Relaxed structures from a DFT study of In on Hf's site next to a vacancy of O in HfO2 (P21/c)

They can include metastable forms and reference structures, such as a clean host or a free molecule. Learned potentials proposed many of the starting structures, and made any amorphous part.

A periodic cell (Hf47InO95, charge +2, net moment 1 μB), relaxed in HSE06:
143
Lattice="-4.2489 10.3633 -5.2169 4.2489 10.3633 5.2169 11.0918 -5.1816 -5.2374" pbc="T T T"
Hf 7.622 5.232 -8.829
O 6.133 6.499 -7.927
O 6.642 3.85 -7.717
O 6.641 9.034 -7.741
O 8.552 6.197 -7.231
O 8.502 11.247 -7.102
O 8.467 0.87 -7.025
O 3.354 6.059 -7.042
Hf 5.029 4.975 -6.721
Hf 5.067 10.14 -6.743
Hf 7.291 2.367 -6.29
Hf 2.182 7.566 -6.316
Hf 7.291 7.564 -6.335
O 8.991 3.53 -6.071
O 9.008 8.69 -6.09
O 9.068 -1.753 -6.047
O 3.877 3.479 -5.989
O -1.2 8.647 -6.029
O 3.904 8.645 -6.022
O 10.832 1.285 -5.354
O 10.851 6.444 -5.363
O 0.664 11.59 -5.352
O 5.738 11.608 -5.351
O 5.734 1.247 -5.336
O 5.742 6.436 -5.332
O 0.617 6.456 -5.334
O 10.859 11.619 -5.335
O 6.203 3.922 -5.118
O 1.117 9.096 -5.113
O 6.22 9.09 -5.121
O 8.085 6.863 -4.506
O 8.048 12.04 -4.471
O 8.054 1.729 -4.441
O 2.959 6.866 -4.443
O 2.946 12.085 -4.43
Hf 9.753 2.848 -4.169
Hf 9.775 7.976 -4.153
Hf 9.712 13.136 -4.159
Hf 9.774 -2.367 -4.141
Hf 4.644 2.795 -4.128
Hf -0.455 7.995 -4.147
Hf 4.657 7.974 -4.138
In -0.24 13.144 -4.125
Hf 4.664 13.168 -4.143
Hf 6.873 0.213 -3.712
Hf 11.896 0.261 -3.721
Hf 1.766 5.409 -3.711
Hf 6.871 5.397 -3.709
Hf 11.996 5.393 -3.715
Hf 1.795 10.567 -3.708
Hf 6.863 10.56 -3.706
Hf 11.979 10.585 -3.7
Hf 6.873 15.756 -3.716
O -1.619 9.613 -3.511
O 8.6 -0.879 -3.437
O 8.584 4.319 -3.424
O 3.478 9.464 -3.402
O 8.585 9.464 -3.432
O 3.493 14.679 -3.42
O 8.586 14.65 -3.402
O 3.418 4.226 -3.323
O -1.824 14.397 -3.279
O 10.404 1.35 -2.754
O 5.315 1.333 -2.734
O 0.197 6.515 -2.729
O 5.294 6.493 -2.718
O 10.449 6.521 -2.744
O 0.238 11.687 -2.712
O 5.304 11.685 -2.731
O 10.414 11.711 -2.729
O 5.312 16.883 -2.737
O 5.791 -1.327 -2.513
O 5.781 3.85 -2.521
O 0.648 3.867 -2.541
O 10.899 3.855 -2.525
O 0.641 9.027 -2.506
O 5.79 9.017 -2.503
O 10.905 9.033 -2.512
O 5.796 14.205 -2.511
O 0.689 14.28 -2.463
O 7.626 0.867 -1.833
O 2.507 6.052 -1.821
O 7.637 6.083 -1.843
O 12.777 6.062 -1.828
O 2.513 11.232 -1.811
O 7.629 11.25 -1.84
O 2.512 16.43 -1.805
O 2.511 0.934 -1.74
Hf -0.875 10.188 -1.553
Hf 4.228 -0.207 -1.529
Hf -0.917 4.992 -1.534
Hf 4.23 4.97 -1.514
Hf 9.34 4.972 -1.537
Hf 4.221 10.144 -1.52
Hf 9.332 10.143 -1.542
Hf 4.236 15.337 -1.538
Hf -0.848 15.373 -1.476
Hf 1.303 2.488 -1.215
Hf 6.471 2.384 -1.113
Hf 11.544 2.37 -1.12
Hf 1.329 7.552 -1.096
Hf 6.451 7.561 -1.091
Hf 11.569 7.557 -1.105
Hf 1.339 12.745 -1.093
Hf 6.432 12.729 -1.093
Hf 1.35 17.925 -1.083
O 8.185 3.459 -0.826
O 13.253 3.464 -0.824
O 3.026 8.649 -0.782
O 8.156 8.663 -0.798
O 3.043 13.836 -0.813
O 2.961 3.481 -0.604
O 10.009 6.443 -0.127
O 4.876 6.455 -0.114
O 4.867 11.622 -0.112
O 0.132 1.311 0.028
O 5.447 3.978 0.049
O 10.484 3.919 0.094
O 0.247 3.954 0.09
O 0.246 9.113 0.104
O 5.35 9.114 0.119
O 10.49 9.098 0.096
O 0.226 14.292 0.123
O 5.351 14.299 0.096
O 0.185 19.448 0.112
O 2.109 6.799 0.772
O 7.197 6.913 0.792
O 12.358 6.857 0.762
O 2.069 12.078 0.788
O 7.177 12.064 0.799
O 2.052 17.307 0.83
Hf 3.77 13.178 1.05
Hf 3.795 7.971 1.076
Hf 8.909 8.001 1.076
Hf 6.038 5.412 1.515
Hf 6.008 10.576 1.528
O 2.613 9.461 1.839
O 7.718 9.505 1.815
O 2.602 14.688 1.8
O 4.427 6.506 2.493
O 4.428 11.709 2.503
O 4.931 9.03 2.729
Hf 3.364 10.124 3.68

A periodic cell (Hf47InO95, charge -2, net moment 1 μB), relaxed in HSE06:
143
Lattice="-4.2489 10.3633 -5.2169 4.2489 10.3633 5.2169 11.0918 -5.1816 -5.2374" pbc="T T T"
Hf 7.707 5.444 -8.899
O 6.048 6.486 -7.898
O 6.653 3.834 -7.739
O 6.649 9.062 -7.727
O 8.467 0.858 -7.035
O 3.338 6.022 -7.009
O 8.459 5.998 -6.996
O 8.485 11.25 -7.036
Hf 5.068 10.153 -6.762
Hf 5.083 4.961 -6.745
Hf 7.302 2.376 -6.319
Hf 2.185 7.559 -6.304
Hf 7.302 7.554 -6.35
O 9.031 8.619 -6.055
O 9.05 -1.724 -6.032
O 3.911 3.432 -6.039
O 9.033 3.43 -6.047
O -1.203 8.645 -6.018
O 3.911 8.634 -6.033
O 10.932 -3.909 -5.36
O 10.847 1.262 -5.355
O 0.673 11.544 -5.354
O 5.739 1.248 -5.342
O 0.627 6.432 -5.335
O 5.73 6.432 -5.322
O 10.842 6.438 -5.326
O 5.747 11.616 -5.344
O 10.859 11.615 -5.349
O 6.225 3.922 -5.134
O 1.11 9.075 -5.096
O 6.22 9.105 -5.12
O 8.044 1.721 -4.427
O 2.935 6.915 -4.415
O 8.037 6.907 -4.433
O 2.952 12.089 -4.421
O 8.051 12.082 -4.428
Hf 4.653 13.177 -4.152
Hf 9.775 13.173 -4.155
Hf 9.847 -2.391 -4.136
Hf 4.652 2.804 -4.144
Hf 9.767 2.802 -4.148
Hf -0.47 8.005 -4.125
Hf 4.657 7.993 -4.137
Hf 9.756 7.975 -4.143
In -1.188 12.708 -4.061
Hf 6.88 0.212 -3.689
Hf 12.021 0.215 -3.703
Hf 1.771 5.408 -3.708
Hf 6.863 5.398 -3.708
Hf 11.992 5.407 -3.708
Hf 1.735 10.618 -3.708
Hf 6.874 10.577 -3.71
Hf 11.971 10.577 -3.715
Hf 6.886 15.765 -3.703
O 3.489 4.333 -3.454
O 8.602 -0.88 -3.433
O 8.6 4.322 -3.44
O -1.612 9.534 -3.419
O 3.472 9.503 -3.429
O 8.593 9.493 -3.425
O 3.488 14.683 -3.431
O 8.586 14.66 -3.42
O 5.29 1.33 -2.737
O 10.419 1.347 -2.736
O 0.185 6.516 -2.728
O 5.309 6.516 -2.719
O 10.431 6.52 -2.724
O 0.197 11.683 -2.661
O 5.315 11.699 -2.741
O 10.41 11.693 -2.736
O 5.309 16.883 -2.737
O 5.784 3.833 -2.556
O 5.779 -1.338 -2.498
O 0.649 3.859 -2.541
O 10.906 3.854 -2.511
O 0.681 9.022 -2.49
O 5.783 9.027 -2.507
O 10.897 9.029 -2.489
O 5.789 14.207 -2.512
O 0.775 14.315 -2.374
O 2.484 0.858 -1.802
O 7.609 0.869 -1.821
O 2.493 6.051 -1.809
O 7.621 6.05 -1.825
O 12.75 6.064 -1.821
O 7.61 11.221 -1.81
O 2.518 11.267 -1.825
O 2.53 16.45 -1.814
Hf 4.227 -0.216 -1.519
Hf 4.222 4.919 -1.498
Hf -0.901 4.98 -1.526
Hf 9.332 4.959 -1.537
Hf -0.877 10.143 -1.51
Hf 9.331 10.138 -1.527
Hf 4.206 10.154 -1.548
Hf -0.874 15.306 -1.548
Hf 4.213 15.342 -1.547
Hf 1.315 2.415 -1.197
Hf 6.385 2.401 -1.054
Hf 11.553 2.373 -1.104
Hf 6.422 7.533 -1.084
Hf 1.331 7.552 -1.092
Hf 11.573 7.56 -1.078
Hf 6.435 12.741 -1.101
Hf 1.305 12.765 -1.111
Hf 1.334 17.913 -1.093
O 3.007 3.44 -0.926
O 8.189 3.436 -0.836
O 13.264 3.474 -0.821
O 8.15 8.63 -0.819
O 3.037 8.66 -0.809
O 3.058 13.828 -0.813
O 9.996 6.436 -0.122
O 4.824 6.461 -0.114
O 4.872 11.619 -0.132
O 5.481 4.004 -0.011
O 0.282 3.939 0.084
O 10.479 3.932 0.1
O 0.241 9.114 0.12
O 5.354 9.11 0.101
O 10.46 9.097 0.113
O 5.364 14.289 0.096
O 0.221 19.481 0.103
O 0.22 14.274 0.154
O 2.056 6.936 0.807
O 7.163 6.881 0.786
O 12.331 6.886 0.788
O 2.068 12.086 0.791
O 7.17 12.089 0.804
O 2.058 17.274 0.814
Hf 3.773 13.18 1.05
Hf 3.793 7.987 1.082
Hf 8.873 7.97 1.072
Hf 5.944 5.317 1.502
Hf 6.008 10.572 1.507
O 2.633 4.356 1.813
O 2.62 9.502 1.813
O 7.721 9.491 1.787
O 2.598 14.677 1.799
O 4.436 6.541 2.497
O 4.436 11.705 2.463
O 4.93 9.039 2.715
Hf 3.372 10.142 3.699

A periodic cell (Hf47InO95, charge -1), relaxed in HSE06:
143
Lattice="-4.2489 10.3633 -5.2169 4.2489 10.3633 5.2169 11.0918 -5.1816 -5.2374" pbc="T T T"
Hf 7.703 5.346 -8.915
O 6.174 6.516 -7.959
O 6.675 3.859 -7.746
O 6.651 9.029 -7.734
O 8.487 6.062 -7.067
O 8.474 0.862 -7.035
O 3.371 6.048 -7.031
O 8.487 11.245 -7.039
Hf 5.079 4.967 -6.753
Hf 5.073 10.165 -6.761
Hf 7.311 2.374 -6.31
Hf 2.193 7.568 -6.31
Hf 7.304 7.564 -6.312
O 9.031 3.456 -6.059
O 9.049 -1.728 -6.04
O 3.922 3.447 -6.047
O -1.196 8.636 -6.025
O 3.92 8.641 -6.037
O 9.024 8.632 -6.033
O 10.853 1.259 -5.36
O 10.976 -3.929 -5.319
O 5.741 1.253 -5.336
O 0.631 6.441 -5.337
O 5.738 6.436 -5.345
O 10.844 6.44 -5.329
O 0.658 11.555 -5.344
O 5.75 11.615 -5.345
O 10.861 11.612 -5.349
O 6.228 3.926 -5.143
O 1.117 9.082 -5.102
O 6.224 9.106 -5.115
O 8.051 1.723 -4.434
O 2.94 6.916 -4.426
O 8.047 6.896 -4.436
O 2.955 12.085 -4.424
O 8.049 12.082 -4.429
Hf 9.776 2.805 -4.154
Hf 4.656 13.175 -4.153
Hf 9.763 13.153 -4.163
Hf 9.784 -2.359 -4.148
Hf 4.654 2.811 -4.143
Hf -0.455 7.991 -4.139
Hf 4.654 7.997 -4.134
Hf 9.765 7.983 -4.139
In -1.113 12.712 -4.1
Hf 6.866 0.224 -3.69
Hf 12.03 0.212 -3.703
Hf 1.779 5.409 -3.71
Hf 6.867 5.392 -3.706
Hf 11.998 5.407 -3.71
Hf 1.747 10.617 -3.705
Hf 6.873 10.576 -3.701
Hf 11.976 10.579 -3.715
Hf 6.881 15.759 -3.709
O 3.499 4.343 -3.461
O -1.618 9.552 -3.454
O 8.594 -0.869 -3.437
O 8.603 4.317 -3.44
O 3.475 9.499 -3.423
O 8.592 9.493 -3.416
O 3.496 14.681 -3.43
O 8.61 14.677 -3.431
O 5.289 1.337 -2.73
O 10.421 1.339 -2.741
O 0.188 6.515 -2.732
O 5.316 6.52 -2.729
O 10.437 6.521 -2.724
O 0.21 11.68 -2.664
O 5.317 11.704 -2.734
O 10.417 11.707 -2.729
O 5.323 16.883 -2.735
O 5.791 3.837 -2.557
O 5.784 -1.333 -2.502
O 10.909 3.85 -2.516
O 0.653 3.863 -2.539
O 0.662 9.023 -2.497
O 5.787 9.031 -2.503
O 10.9 9.035 -2.491
O 5.806 14.214 -2.514
O 0.776 14.31 -2.379
O 2.474 0.848 -1.769
O 7.611 0.872 -1.822
O 2.498 6.057 -1.815
O 7.625 6.051 -1.826
O 12.754 6.064 -1.815
O 7.615 11.229 -1.806
O 2.523 11.263 -1.822
O 2.536 16.441 -1.815
Hf -0.87 15.301 -1.55
Hf 4.229 -0.216 -1.518
Hf 4.228 4.929 -1.504
Hf -0.896 4.985 -1.533
Hf 9.332 4.956 -1.539
Hf 9.33 10.141 -1.523
Hf -0.867 10.163 -1.513
Hf 4.212 10.155 -1.538
Hf 4.22 15.34 -1.548
Hf 1.314 2.425 -1.19
Hf 6.389 2.405 -1.053
Hf 11.555 2.371 -1.111
Hf 6.429 7.536 -1.084
Hf 1.335 7.555 -1.094
Hf 11.559 7.56 -1.091
Hf 6.437 12.745 -1.096
Hf 1.315 12.768 -1.11
Hf 1.343 17.9 -1.102
O 3.013 3.444 -0.939
O 8.189 3.437 -0.834
O 13.276 3.465 -0.825
O 8.155 8.633 -0.814
O 3.038 8.662 -0.805
O 3.066 13.826 -0.813
O 9.999 6.434 -0.122
O 4.832 6.463 -0.118
O 4.878 11.622 -0.124
O 5.473 3.999 -0.007
O 0.27 3.918 0.099
O 10.486 3.929 0.097
O 0.244 9.118 0.116
O 5.357 9.114 0.109
O 10.465 9.1 0.111
O 5.37 14.295 0.095
O 0.235 19.459 0.112
O 0.226 14.274 0.153
O 2.061 6.929 0.804
O 7.168 6.883 0.789
O 12.327 6.895 0.786
O 2.071 12.088 0.795
O 7.171 12.099 0.813
O 2.064 17.278 0.814
Hf 3.798 7.984 1.082
Hf 8.875 7.973 1.074
Hf 3.777 13.181 1.051
Hf 5.951 5.315 1.5
Hf 6.01 10.574 1.516
O 2.625 4.333 1.819
O 2.624 9.503 1.816
O 7.725 9.501 1.789
O 2.602 14.682 1.797
O 4.441 6.534 2.494
O 4.434 11.708 2.477
O 4.93 9.037 2.722
Hf 3.371 10.144 3.693

A periodic cell (Hf47InO95, charge +1), relaxed in HSE06:
143
Lattice="-4.2489 10.3633 -5.2169 4.2489 10.3633 5.2169 11.0918 -5.1816 -5.2374" pbc="T T T"
Hf 7.613 5.224 -8.831
O 6.128 6.485 -7.927
O 6.642 3.837 -7.717
O 6.644 9.014 -7.737
O 8.545 6.195 -7.229
O 8.49 11.241 -7.061
O 8.464 0.861 -7.029
O 3.348 6.045 -7.03
Hf 5.081 10.145 -6.757
Hf 5.032 4.969 -6.722
Hf 7.298 2.356 -6.289
Hf 2.183 7.57 -6.315
Hf 7.301 7.562 -6.316
O 8.994 3.516 -6.073
O 9.072 -1.753 -6.041
O 3.888 3.456 -6.006
O -1.206 8.629 -6.035
O 3.909 8.64 -6.031
O 8.992 8.669 -5.987
O 10.842 1.263 -5.365
O 10.847 6.432 -5.356
O 5.732 1.244 -5.327
O 5.737 6.432 -5.33
O 0.617 6.453 -5.337
O 0.641 11.594 -5.341
O 5.73 11.607 -5.349
O 10.846 11.597 -5.344
O 6.205 3.915 -5.12
O 1.108 9.098 -5.113
O 6.218 9.093 -5.116
O 8.078 6.835 -4.484
O 8.033 12.045 -4.454
O 8.058 1.714 -4.442
O 2.943 6.891 -4.43
O 2.938 12.086 -4.426
Hf 9.774 2.812 -4.162
Hf -0.467 7.992 -4.152
Hf 9.713 13.116 -4.167
Hf 9.784 -2.368 -4.136
Hf 4.641 2.793 -4.129
Hf 4.651 7.98 -4.137
Hf 9.761 7.979 -4.142
In -0.321 13.208 -4.118
Hf 4.657 13.167 -4.146
Hf 6.87 0.208 -3.703
Hf 12.014 0.201 -3.714
Hf 1.762 5.413 -3.716
Hf 6.869 5.381 -3.703
Hf 11.992 5.391 -3.714
Hf 1.768 10.583 -3.708
Hf 6.858 10.558 -3.697
Hf 11.967 10.573 -3.713
Hf 6.877 15.75 -3.715
O -1.627 9.609 -3.513
O 8.595 -0.887 -3.437
O 3.447 4.278 -3.381
O 8.585 4.292 -3.42
O 3.472 9.48 -3.416
O 8.57 9.458 -3.396
O 8.593 14.65 -3.409
O 3.497 14.684 -3.424
O 10.42 1.329 -2.752
O 5.304 1.327 -2.728
O 0.191 6.52 -2.736
O 5.295 6.493 -2.719
O 10.449 6.507 -2.732
O 0.212 11.707 -2.718
O 5.301 11.686 -2.73
O 10.407 11.699 -2.726
O 5.316 16.879 -2.737
O 0.648 3.868 -2.553
O 5.784 -1.331 -2.508
O 5.776 3.837 -2.519
O 10.902 3.845 -2.525
O 0.632 9.035 -2.506
O 5.78 9.014 -2.501
O 10.901 9.027 -2.502
O 5.799 14.2 -2.514
O 0.739 14.273 -2.44
O 7.621 0.865 -1.83
O 2.488 6.033 -1.805
O 7.631 6.068 -1.834
O 12.775 6.06 -1.819
O 2.497 11.227 -1.811
O 7.616 11.237 -1.818
O 2.52 16.426 -1.803
O 2.477 0.879 -1.738
Hf 4.213 -0.211 -1.522
Hf -0.913 4.991 -1.533
Hf 4.218 4.957 -1.52
Hf 9.337 4.961 -1.54
Hf 4.21 10.144 -1.527
Hf 9.326 10.136 -1.529
Hf -0.88 10.188 -1.55
Hf -0.9 15.302 -1.522
Hf 4.234 15.334 -1.542
Hf 1.297 2.474 -1.234
Hf 6.448 2.377 -1.1
Hf 11.534 2.359 -1.125
Hf 1.321 7.556 -1.092
Hf 6.44 7.55 -1.089
Hf 11.569 7.551 -1.099
Hf 1.329 12.748 -1.092
Hf 6.427 12.729 -1.091
Hf 1.327 17.901 -1.088
O 3.001 3.399 -0.755
O 8.174 3.452 -0.823
O 13.25 3.456 -0.829
O 3.032 8.645 -0.801
O 8.153 8.647 -0.795
O 3.054 13.822 -0.818
O 4.863 6.45 -0.118
O 10.008 6.437 -0.123
O 4.864 11.617 -0.114
O 0.12 1.289 0.024
O 0.274 3.92 0.086
O 10.477 3.918 0.092
O 5.432 3.976 0.053
O 0.241 9.109 0.104
O 5.35 9.11 0.116
O 10.484 9.093 0.103
O 0.23 14.268 0.132
O 5.355 14.3 0.092
O 0.183 19.434 0.113
O 2.073 6.888 0.788
O 7.187 6.907 0.795
O 12.357 6.859 0.77
O 2.067 12.077 0.795
O 7.162 12.08 0.819
O 2.044 17.296 0.829
Hf 3.765 13.177 1.046
Hf 3.791 7.971 1.078
Hf 8.901 7.991 1.079
Hf 6.02 5.401 1.522
Hf 6.003 10.565 1.528
O 2.621 9.48 1.833
O 7.721 9.505 1.806
O 2.6 14.686 1.794
O 2.561 4.227 1.861
O 4.442 6.521 2.494
O 4.421 11.71 2.496
O 4.926 9.031 2.731
Hf 3.363 10.119 3.685

A periodic cell (Hf47InO95, net moment 1 μB), relaxed in HSE06:
143
Lattice="-4.2489 10.3633 -5.2169 4.2489 10.3633 5.2169 11.0918 -5.1816 -5.2374" pbc="T T T"
Hf 7.667 5.298 -8.882
O 6.152 6.507 -7.946
O 6.669 3.862 -7.74
O 6.64 9.027 -7.733
O 8.513 6.122 -7.14
O 8.468 0.86 -7.034
O 3.357 6.043 -7.031
O 8.474 11.245 -7.045
Hf 5.071 10.155 -6.757
Hf 5.057 4.967 -6.741
Hf 7.305 2.368 -6.304
Hf 2.184 7.564 -6.313
Hf 7.3 7.565 -6.317
O 9.013 3.484 -6.067
O 9.052 -1.74 -6.039
O 3.907 3.444 -6.035
O -1.2 8.616 -6.038
O 3.909 8.64 -6.036
O 9.004 8.652 -6.015
O 10.843 1.256 -5.362
O 0.657 11.554 -5.351
O 11.04 -3.929 -5.282
O 5.734 1.249 -5.334
O 0.619 6.438 -5.339
O 5.735 6.434 -5.342
O 10.841 6.437 -5.345
O 5.733 11.613 -5.346
O 10.846 11.604 -5.347
O 6.215 3.92 -5.13
O 1.109 9.079 -5.108
O 6.216 9.101 -5.115
O 8.057 6.87 -4.458
O 8.05 1.719 -4.441
O 2.935 6.905 -4.431
O 2.946 12.075 -4.427
O 8.036 12.069 -4.436
Hf 9.769 2.812 -4.16
In -0.601 13.047 -4.172
Hf 9.739 13.138 -4.164
Hf 9.773 -2.365 -4.14
Hf 4.644 2.803 -4.137
Hf -0.464 7.984 -4.145
Hf 4.651 7.986 -4.139
Hf 9.761 7.982 -4.143
Hf 4.649 13.167 -4.146
Hf 6.861 0.216 -3.7
Hf 12.002 0.215 -3.709
Hf 1.765 5.407 -3.716
Hf 6.866 5.389 -3.706
Hf 11.991 5.398 -3.712
Hf 1.761 10.585 -3.705
Hf 6.863 10.567 -3.698
Hf 11.969 10.574 -3.715
Hf 6.873 15.753 -3.711
O -1.62 9.575 -3.487
O 8.588 -0.875 -3.436
O 3.485 4.33 -3.445
O 8.588 4.304 -3.428
O 3.476 9.483 -3.417
O 8.581 9.479 -3.409
O 3.478 14.671 -3.425
O 8.599 14.666 -3.422
O 5.291 1.333 -2.731
O 10.408 1.34 -2.744
O 0.184 6.511 -2.734
O 5.305 6.511 -2.728
O 10.436 6.515 -2.729
O 0.224 11.675 -2.693
O 5.307 11.694 -2.73
O 10.41 11.708 -2.727
O 5.311 16.875 -2.736
O 5.779 -1.337 -2.508
O 5.784 3.843 -2.521
O 10.9 3.849 -2.519
O 0.65 3.856 -2.538
O 0.649 9.019 -2.504
O 5.785 9.022 -2.501
O 10.897 9.031 -2.498
O 5.793 14.205 -2.514
O 0.716 14.262 -2.427
O 7.609 0.871 -1.827
O 2.493 6.052 -1.819
O 7.623 6.058 -1.83
O 12.756 6.059 -1.816
O 2.515 11.24 -1.814
O 7.61 11.228 -1.808
O 2.506 16.411 -1.809
O 2.469 0.851 -1.745
Hf 4.215 -0.227 -1.523
Hf -0.906 4.981 -1.534
Hf 4.218 4.953 -1.524
Hf 9.329 4.959 -1.538
Hf 4.213 10.145 -1.53
Hf 9.325 10.138 -1.525
Hf -0.874 10.177 -1.539
Hf -0.895 15.306 -1.535
Hf 4.216 15.331 -1.545
Hf 1.298 2.433 -1.19
Hf 6.415 2.383 -1.077
Hf 11.539 2.368 -1.114
Hf 6.433 7.542 -1.084
Hf 1.324 7.555 -1.094
Hf 11.558 7.555 -1.095
Hf 6.43 12.735 -1.093
Hf 1.317 12.751 -1.105
Hf 1.328 17.897 -1.096
O 2.99 3.449 -0.911
O 8.158 3.458 -0.817
O 13.26 3.462 -0.825
O 3.038 8.646 -0.804
O 8.151 8.635 -0.805
O 3.053 13.819 -0.815
O 4.855 6.436 -0.119
O 9.997 6.434 -0.123
O 4.871 11.614 -0.115
O 0.267 3.909 0.102
O 5.348 3.918 0.074
O 10.47 3.923 0.095
O 0.239 9.114 0.108
O 5.351 9.105 0.115
O 10.467 9.096 0.106
O 0.227 14.272 0.14
O 5.356 14.292 0.094
O 0.214 19.441 0.112
O 2.056 6.917 0.797
O 7.17 6.882 0.796
O 12.328 6.881 0.782
O 2.065 12.08 0.797
O 7.164 12.092 0.821
O 2.05 17.281 0.818
Hf 3.786 7.979 1.082
Hf 8.88 7.975 1.076
Hf 3.768 13.174 1.053
Hf 5.966 5.342 1.514
Hf 6.001 10.568 1.525
O 2.588 4.328 1.826
O 2.62 9.492 1.822
O 7.718 9.5 1.794
O 2.599 14.681 1.796
O 4.436 6.524 2.492
O 4.426 11.706 2.49
O 4.922 9.031 2.727
Hf 3.364 10.134 3.696

A periodic cell (Hf47InO95, charge -1), relaxed in HSE06:
143
Lattice="-4.2489 10.3633 -5.2169 4.2489 10.3633 5.2169 11.0918 -5.1816 -5.2374" pbc="T T T"
Hf 7.699 5.345 -8.914
O 6.169 6.515 -7.958
O 6.67 3.858 -7.745
O 6.646 9.028 -7.732
O 8.482 6.061 -7.066
O 8.469 0.861 -7.034
O 3.367 6.047 -7.03
O 8.483 11.245 -7.038
Hf 5.075 4.966 -6.752
Hf 5.068 10.164 -6.76
Hf 7.306 2.373 -6.309
Hf 2.189 7.567 -6.309
Hf 7.299 7.563 -6.311
O 9.027 3.455 -6.057
O 9.044 -1.729 -6.039
O 3.917 3.447 -6.046
O -1.201 8.636 -6.024
O 3.916 8.641 -6.036
O 9.02 8.631 -6.032
O 10.848 1.258 -5.359
O 10.971 -3.93 -5.318
O 5.736 1.252 -5.335
O 0.627 6.44 -5.336
O 5.733 6.435 -5.344
O 10.839 6.439 -5.328
O 0.654 11.554 -5.343
O 5.746 11.614 -5.344
O 10.857 11.611 -5.348
O 6.224 3.925 -5.142
O 1.112 9.08 -5.101
O 6.22 9.105 -5.113
O 8.047 1.722 -4.433
O 2.936 6.915 -4.425
O 8.042 6.895 -4.435
O 2.951 12.084 -4.423
O 8.045 12.081 -4.428
Hf 9.771 2.804 -4.152
Hf 4.652 13.174 -4.152
Hf 9.759 13.152 -4.161
Hf 9.78 -2.36 -4.147
Hf 4.65 2.81 -4.142
Hf -0.459 7.99 -4.138
Hf 4.65 7.996 -4.133
Hf 9.761 7.982 -4.137
In -1.117 12.711 -4.099
Hf 6.861 0.223 -3.689
Hf 12.025 0.211 -3.702
Hf 1.775 5.408 -3.709
Hf 6.862 5.391 -3.705
Hf 11.993 5.406 -3.709
Hf 1.742 10.616 -3.704
Hf 6.869 10.575 -3.7
Hf 11.972 10.578 -3.714
Hf 6.877 15.758 -3.708
O 3.494 4.342 -3.459
O -1.623 9.551 -3.453
O 8.59 -0.871 -3.435
O 8.598 4.316 -3.439
O 3.47 9.498 -3.422
O 8.588 9.492 -3.415
O 3.492 14.68 -3.429
O 8.605 14.675 -3.429
O 5.285 1.335 -2.729
O 10.417 1.338 -2.74
O 0.184 6.514 -2.731
O 5.311 6.518 -2.728
O 10.433 6.52 -2.723
O 0.206 11.679 -2.663
O 5.313 11.703 -2.733
O 10.412 11.706 -2.728
O 5.319 16.882 -2.734
O 5.787 3.836 -2.556
O 5.779 -1.334 -2.5
O 10.904 3.849 -2.515
O 0.649 3.862 -2.538
O 0.658 9.022 -2.496
O 5.782 9.03 -2.501
O 10.895 9.034 -2.49
O 5.801 14.213 -2.513
O 0.772 14.309 -2.378
O 2.47 0.848 -1.768
O 7.606 0.871 -1.821
O 7.621 6.05 -1.825
O 2.494 6.056 -1.814
O 12.75 6.063 -1.814
O 7.611 11.228 -1.805
O 2.518 11.262 -1.821
O 2.531 16.44 -1.814
Hf 4.225 -0.217 -1.517
Hf 4.224 4.928 -1.502
Hf -0.9 4.984 -1.532
Hf 9.328 4.955 -1.537
Hf 9.326 10.14 -1.521
Hf -0.872 10.162 -1.511
Hf 4.208 10.154 -1.537
Hf -0.874 15.3 -1.549
Hf 4.215 15.339 -1.547
Hf 1.31 2.424 -1.188
Hf 6.384 2.404 -1.052
Hf 11.551 2.37 -1.11
Hf 6.424 7.535 -1.082
Hf 1.331 7.554 -1.092
Hf 11.555 7.559 -1.09
Hf 6.432 12.743 -1.095
Hf 1.311 12.767 -1.109
Hf 1.338 17.899 -1.101
O 3.008 3.444 -0.937
O 8.185 3.436 -0.833
O 13.272 3.464 -0.824
O 8.15 8.632 -0.813
O 3.033 8.661 -0.804
O 3.062 13.825 -0.812
O 9.995 6.433 -0.121
O 4.828 6.462 -0.117
O 4.873 11.621 -0.123
O 5.469 3.998 -0.006
O 0.266 3.918 0.101
O 10.481 3.928 0.098
O 0.24 9.116 0.117
O 5.353 9.113 0.11
O 10.461 9.099 0.112
O 5.365 14.294 0.096
O 0.23 19.458 0.113
O 0.222 14.273 0.154
O 2.056 6.928 0.805
O 7.164 6.882 0.79
O 12.323 6.894 0.787
O 2.067 12.087 0.796
O 7.167 12.098 0.814
O 2.06 17.277 0.815
Hf 3.793 7.983 1.083
Hf 8.87 7.972 1.075
Hf 3.772 13.18 1.053
Hf 5.947 5.314 1.501
Hf 6.006 10.573 1.517
O 2.62 4.332 1.821
O 2.619 9.502 1.817
O 7.721 9.5 1.791
O 2.598 14.681 1.798
O 4.436 6.533 2.495
O 4.429 11.707 2.478
O 4.926 9.036 2.723
Hf 3.367 10.143 3.694
